Relaxed structures from a DFT study of interstitial F in amorphous In-Ga-Zn oxide (In:Ga:Zn = 2:1:3)

They can include metastable forms and reference structures, such as a clean host or a free molecule. Learned potentials proposed many of the starting structures, and made any amorphous part.

A periodic cell (FGa12In24O90Zn36, charge -1), relaxed in r2SCAN:
163
Lattice="12.7144 0 0 0 12.7144 0 0 0 12.7144" pbc="T T T"
O 1.762 3.259 0.078
Zn 10.178 11.036 0.123
O 12.126 11.333 0.28
O 9.112 0.05 0.567
O 11.836 1.576 0.6
Zn 7.749 9.19 0.606
Zn 12.661 9.406 0.792
Zn 9.906 1.884 0.95
O 1.854 9.005 0.926
Zn 5.21 11.195 0.924
O 5.818 0.286 0.973
In 3.47 4.175 1.09
O 2.319 5.95 1.133
Zn 10.129 7.485 1.115
Ga 0.079 0.055 1.235
O 1.885 0.508 1.238
Zn 4.543 7.414 1.166
Zn 0.231 3.027 1.332
O 6.518 7.849 1.326
O 9.633 9.466 1.267
O 11.74 4.607 1.387
In 7.119 5.847 1.418
Ga 0.427 6.009 1.514
O 12.057 7.603 1.579
O 7.058 10.649 1.717
O 5.074 5.491 1.826
In 7.553 0.003 2.107
O 9.028 6.07 2.122
O 4.206 10.486 2.471
F 0.236 10.297 2.707
O 9.678 2.396 2.846
Zn 2.455 1.424 2.929
In 2.39 9.355 2.885
O 12.248 0.138 2.981
O 6.901 1.821 2.977
O 3.62 3.273 2.953
O 1.004 2.774 3.076
In 10.438 4.511 3.051
O 4.329 7.9 3.088
In 6.048 9.222 3.061
O 0.536 5.63 3.373
In 9.238 10.111 3.397
Zn 10.557 0.822 3.564
Ga 4.874 6.178 3.584
Zn 12.095 7.975 3.593
O 9.04 12.2 3.555
O 7.937 8.56 3.663
Zn 5.134 2.258 3.813
In 2.123 4.462 3.938
O 3.907 0.794 4.003
Ga 8.037 2.693 4.085
O 1.254 8.156 4.106
O 6.557 6.021 4.231
O 10.751 6.417 4.162
In 8.601 6.705 4.325
O 8.707 4.419 4.41
O 10.864 9.28 4.391
O 6.18 10.803 4.434
In 4.168 11.543 4.402
O 2.192 10.796 4.529
In 0.304 11.827 4.621
Zn 12.699 2.446 4.7
O 3.688 5.558 4.794
O 11.286 3.667 4.887
O 1.154 1.039 5.28
O 6.205 3.024 5.3
O 11.143 0.255 5.405
In 12.196 5.625 5.497
O 8.665 1.893 5.658
O 1.118 4.242 5.803
O 8.693 10.48 5.819
Zn 6.374 4.872 5.907
In 9.11 12.523 5.943
In 1.498 9.012 5.968
Zn 3.862 6.865 6.205
O 12.703 10.548 6.239
Ga 6.776 10.718 6.176
In 9.594 3.831 6.347
O 8.852 7.424 6.316
In 10.166 9.034 6.331
O 3.539 8.714 6.397
O 4.606 11.226 6.449
O 0.153 7.312 6.528
Zn 6.69 1.74 6.662
Ga 1.837 1.537 6.885
O 7.134 12.459 6.854
Zn 11.532 1.018 7.113
O 5.533 6.274 7.074
O 7.909 4.839 7.2
O 3.037 2.892 7.273
O 11.031 5.113 7.308
O 6.42 9.291 7.336
Ga 2.066 4.423 7.364
O 2.802 6.074 7.71
In 7.284 7.321 7.719
Ga 4.594 9.534 7.725
Ga 4.095 12.366 7.775
O 2.33 0.063 7.894
O 10.462 2.619 7.884
O 0.304 1.849 7.958
O 9.943 12.685 7.952
O 5.109 1.154 8.107
Ga 12.571 10.373 8.054
O 1.227 9.151 8.221
O 10.867 9.604 8.212
O 7.659 2.025 8.539
In 0.723 6.933 8.487
Zn 11.95 3.647 8.606
Zn 10.06 5.963 8.71
Zn 6.672 0.235 8.839
Zn 7.282 3.988 8.822
O 0.867 4.727 8.775
Ga 9.375 1.535 8.854
Zn 4.066 2.572 9.019
O 4.566 11.038 8.959
In 4.46 6.119 9.06
O 8.948 7.545 9.172
O 4.214 8.385 9.217
O 12.443 11.656 9.335
Zn 1.14 0.695 9.378
O 5.385 4.051 9.354
O 11.626 6.904 9.636
Zn 10.479 11.772 9.597
O 6.321 6.889 9.692
Zn 2.458 9.105 9.742
O 8.768 4.754 10.002
O 2.423 2.369 10.096
In 10.503 8.671 10.132
O 1.701 7.391 10.338
O 7.351 12.1 10.331
O 10.061 0.956 10.493
O 12.02 3.487 10.673
Zn 7.729 10.364 10.677
Zn 4.11 11.501 10.742
In 1.432 4.142 10.8
O 3.412 5.176 10.84
In 8.02 6.619 10.901
Zn 5.439 8.487 10.879
O 9.718 10.535 10.899
O 2.28 10.592 10.968
O 0.661 0.507 11.229
Zn 0.395 11.107 11.196
Zn 11.742 1.651 11.321
Zn 5.222 4.377 11.29
Zn 0.01 7.41 11.32
O 4.223 0.576 11.373
Zn 8.377 0.522 11.529
O 7.403 8.714 11.451
O 12.12 9.188 11.477
O 7.123 1.994 11.559
Zn 8.069 3.647 11.552
Zn 2.569 6.599 11.933
In 10.976 4.86 12.012
O 9.882 6.749 12.009
O 4.945 10.268 11.987
In 2.424 1.365 12.05
O 6.884 5.207 12.146
O 0.268 5.719 12.142
O 4.097 7.747 12.117
Ga 5.563 1.445 12.325
Zn 3.152 9.543 12.424
O 4.672 3.043 12.585
O 9.583 3.47 12.658

A periodic cell (FGa12In24O90Zn36, charge -1), relaxed in HSE06:
163
Lattice="12.7144 0 0 0 12.7144 0 0 0 12.7144" pbc="T T T"
O 1.776 3.258 0.068
Zn 10.186 11.026 0.102
O 12.131 11.336 0.28
O 9.112 0.049 0.551
O 11.848 1.574 0.6
Zn 7.738 9.191 0.604
Zn 12.654 9.405 0.807
Zn 5.218 11.206 0.931
O 5.854 0.289 0.952
Zn 9.92 1.878 0.961
O 1.847 9.039 0.958
In 3.474 4.176 1.093
O 2.314 5.93 1.136
Zn 10.133 7.466 1.109
Ga 0.079 0.055 1.24
O 1.878 0.518 1.222
Zn 4.553 7.414 1.181
Zn 0.246 3.026 1.329
O 6.523 7.849 1.335
O 9.631 9.459 1.255
O 11.739 4.599 1.414
In 7.121 5.86 1.409
Ga 0.425 6.007 1.53
O 12.053 7.593 1.593
O 7.061 10.649 1.725
O 5.088 5.497 1.831
O 9.015 6.058 2.133
In 7.571 12.71 2.092
O 4.217 10.479 2.47
F 0.156 10.278 2.735
Zn 2.474 1.437 2.903
O 9.699 2.383 2.853
In 2.397 9.369 2.897
O 12.272 0.151 2.99
O 6.927 1.796 2.98
O 3.633 3.299 2.954
O 1.038 2.796 3.067
In 10.437 4.508 3.069
O 4.354 7.907 3.102
In 6.057 9.228 3.065
O 0.552 5.638 3.384
In 9.248 10.094 3.365
O 9.045 12.164 3.532
Zn 10.556 0.786 3.575
Ga 4.894 6.185 3.586
Zn 12.094 7.997 3.604
O 7.946 8.561 3.66
Zn 5.152 2.256 3.803
In 2.141 4.484 3.938
O 3.922 0.792 3.97
Ga 8.056 2.673 4.082
O 1.256 8.186 4.11
O 6.57 6.024 4.238
O 10.744 6.404 4.181
In 8.6 6.703 4.32
O 8.715 4.401 4.405
O 10.819 9.259 4.422
O 6.157 10.787 4.442
In 4.172 11.553 4.388
O 2.205 10.823 4.482
In 0.326 11.839 4.623
Zn 0.022 2.475 4.681
O 3.694 5.582 4.785
O 11.296 3.669 4.887
O 1.143 1.043 5.293
O 6.218 3.016 5.292
O 11.133 0.215 5.411
In 12.201 5.615 5.497
O 8.686 1.874 5.647
O 1.133 4.239 5.793
O 8.647 10.496 5.841
Zn 6.407 4.872 5.899
In 1.502 8.987 5.979
In 9.103 12.512 5.951
Zn 3.875 6.86 6.227
O 0.066 10.561 6.232
Ga 6.731 10.742 6.187
In 9.605 3.824 6.337
O 8.794 7.421 6.318
In 10.067 9.039 6.327
O 3.528 8.714 6.422
O 4.609 11.245 6.44
O 0.245 7.245 6.526
Zn 6.705 1.744 6.656
Ga 1.829 1.546 6.888
O 7.127 12.473 6.851
Zn 11.522 1.02 7.098
O 5.554 6.277 7.086
O 7.926 4.796 7.183
O 3.025 2.895 7.276
O 11.025 5.114 7.302
Ga 2.067 4.43 7.359
O 6.401 9.316 7.362
O 2.832 6.052 7.729
In 7.255 7.359 7.739
Ga 4.576 9.529 7.747
Ga 4.087 12.368 7.772
O 2.329 0.077 7.887
O 10.464 2.621 7.875
O 9.932 12.694 7.947
O 0.295 1.847 7.953
Ga 12.567 10.363 8.029
O 5.099 1.144 8.123
O 1.201 9.127 8.228
O 10.866 9.59 8.155
O 7.663 2.028 8.533
In 0.723 6.921 8.499
Zn 11.956 3.647 8.603
Zn 10.039 5.96 8.706
Zn 6.68 0.253 8.838
Ga 9.377 1.545 8.841
Zn 7.28 3.994 8.815
O 0.876 4.728 8.776
Zn 4.064 2.579 9.009
O 4.502 11.028 8.954
In 4.474 6.113 9.066
O 8.943 7.568 9.173
O 4.208 8.372 9.232
O 12.432 11.626 9.325
Zn 1.139 0.699 9.366
O 5.382 4.061 9.359
O 11.614 6.921 9.613
Zn 10.485 11.805 9.598
O 6.324 6.891 9.699
Zn 2.441 9.089 9.743
O 8.748 4.771 9.992
O 2.422 2.374 10.1
In 10.521 8.696 10.077
O 7.343 12.098 10.326
O 1.673 7.382 10.35
O 10.055 0.968 10.48
O 12.033 3.5 10.676
Zn 7.748 10.361 10.653
In 1.441 4.139 10.796
O 3.411 5.179 10.842
Zn 4.095 11.501 10.751
In 8.029 6.628 10.896
Zn 5.424 8.487 10.904
O 9.724 10.532 10.867
O 2.267 10.576 10.973
O 0.652 0.509 11.208
Zn 0.389 11.101 11.19
Zn 11.736 1.665 11.323
Zn 5.228 4.381 11.294
Zn 12.687 7.394 11.313
O 4.201 0.577 11.407
O 7.396 8.719 11.447
Zn 8.36 0.537 11.519
O 7.108 2.012 11.548
O 12.084 9.174 11.485
Zn 8.078 3.661 11.563
Zn 2.566 6.594 11.935
In 2.4 1.363 12.039
In 10.991 4.844 12.041
O 9.872 6.694 12.025
O 4.93 10.277 11.997
O 6.899 5.223 12.15
O 4.076 7.759 12.143
O 0.258 5.715 12.161
Ga 5.556 1.457 12.327
Zn 3.137 9.551 12.435
O 4.692 3.064 12.604
O 9.611 3.437 12.626
